Relaxed crystal structures

CoIn2Si2 (C2/m), relaxed in r2SCAN:
{"group": "C2/m", "cell": {"a": 10.218, "b": 3.641, "c": 9.719, "beta": 106.3}, "sites": [["Co", "4i", 0.2229, 0, 0.3092], ["In", "4i", 0.0704, 0, 0.6587], ["In", "4i", 0.4358, 0, 0.852], ["Si", "4i", 0.2763, 0, 0.087], ["Si", "4i", 0.3281, 0, 0.5551]]}

RhAl2Si2 (C2/m), relaxed in r2SCAN:
{"group": "C2/m", "cell": {"a": 8.614, "b": 3.787, "c": 9.465, "beta": 95.57}, "sites": [["Rh", "4i", 0.1872, 0, 0.3107], ["Al", "4i", 0.1048, 0, 0.705], ["Al", "4i", 0.4186, 0, 0.8507], ["Si", "4i", 0.2938, 0, 0.0849], ["Si", "4i", 0.3669, 0, 0.5309]]}

RhGa2Si2 (C2/m), relaxed in r2SCAN:
{"group": "C2/m", "cell": {"a": 8.645, "b": 3.773, "c": 9.648, "beta": 95.03}, "sites": [["Rh", "4i", 0.1889, 0, 0.3127], ["Ga", "4i", 0.1049, 0, 0.7029], ["Ga", "4i", 0.4305, 0, 0.8478], ["Si", "4i", 0.2884, 0, 0.0792], ["Si", "4i", 0.3652, 0, 0.5282]]}

IrAl2Si2 (C2/m), relaxed in r2SCAN:
{"group": "C2/m", "cell": {"a": 8.493, "b": 3.968, "c": 9.254, "beta": 97.01}, "sites": [["Ir", "4i", 0.1766, 0, 0.3074], ["Al", "4i", 0.118, 0, 0.7053], ["Al", "4i", 0.4299, 0, 0.8515], ["Si", "4i", 0.2775, 0, 0.0758], ["Si", "4i", 0.3684, 0, 0.5338]]}

IrAl2Si2 (C2/m), relaxed in PBEsol:
{"group": "C2/m", "cell": {"a": 8.499, "b": 3.972, "c": 9.209, "beta": 97.2}, "sites": [["Ir", "4i", 0.1765, 0, 0.3081], ["Al", "4i", 0.118, 0, 0.7029], ["Al", "4i", 0.4326, 0, 0.8513], ["Si", "4i", 0.2745, 0, 0.0749], ["Si", "4i", 0.369, 0, 0.5341]]}

RhIn2Si2 (C2/m), relaxed in r2SCAN:
{"group": "C2/m", "cell": {"a": 10.197, "b": 3.712, "c": 10.174, "beta": 106.26}, "sites": [["Rh", "4i", 0.2234, 0, 0.3029], ["In", "4i", 0.0608, 0, 0.6529], ["In", "4i", 0.4416, 0, 0.8558], ["Si", "4i", 0.2769, 0, 0.0793], ["Si", "4i", 0.3337, 0, 0.5549]]}

IrGa2Si2 (C2/m), relaxed in r2SCAN:
{"group": "C2/m", "cell": {"a": 8.649, "b": 3.815, "c": 9.631, "beta": 94.75}, "sites": [["Ir", "4i", 0.1898, 0, 0.3145], ["Ga", "4i", 0.1055, 0, 0.7057], ["Ga", "4i", 0.4303, 0, 0.8465], ["Si", "4i", 0.29, 0, 0.0793], ["Si", "4i", 0.3665, 0, 0.5296]]}
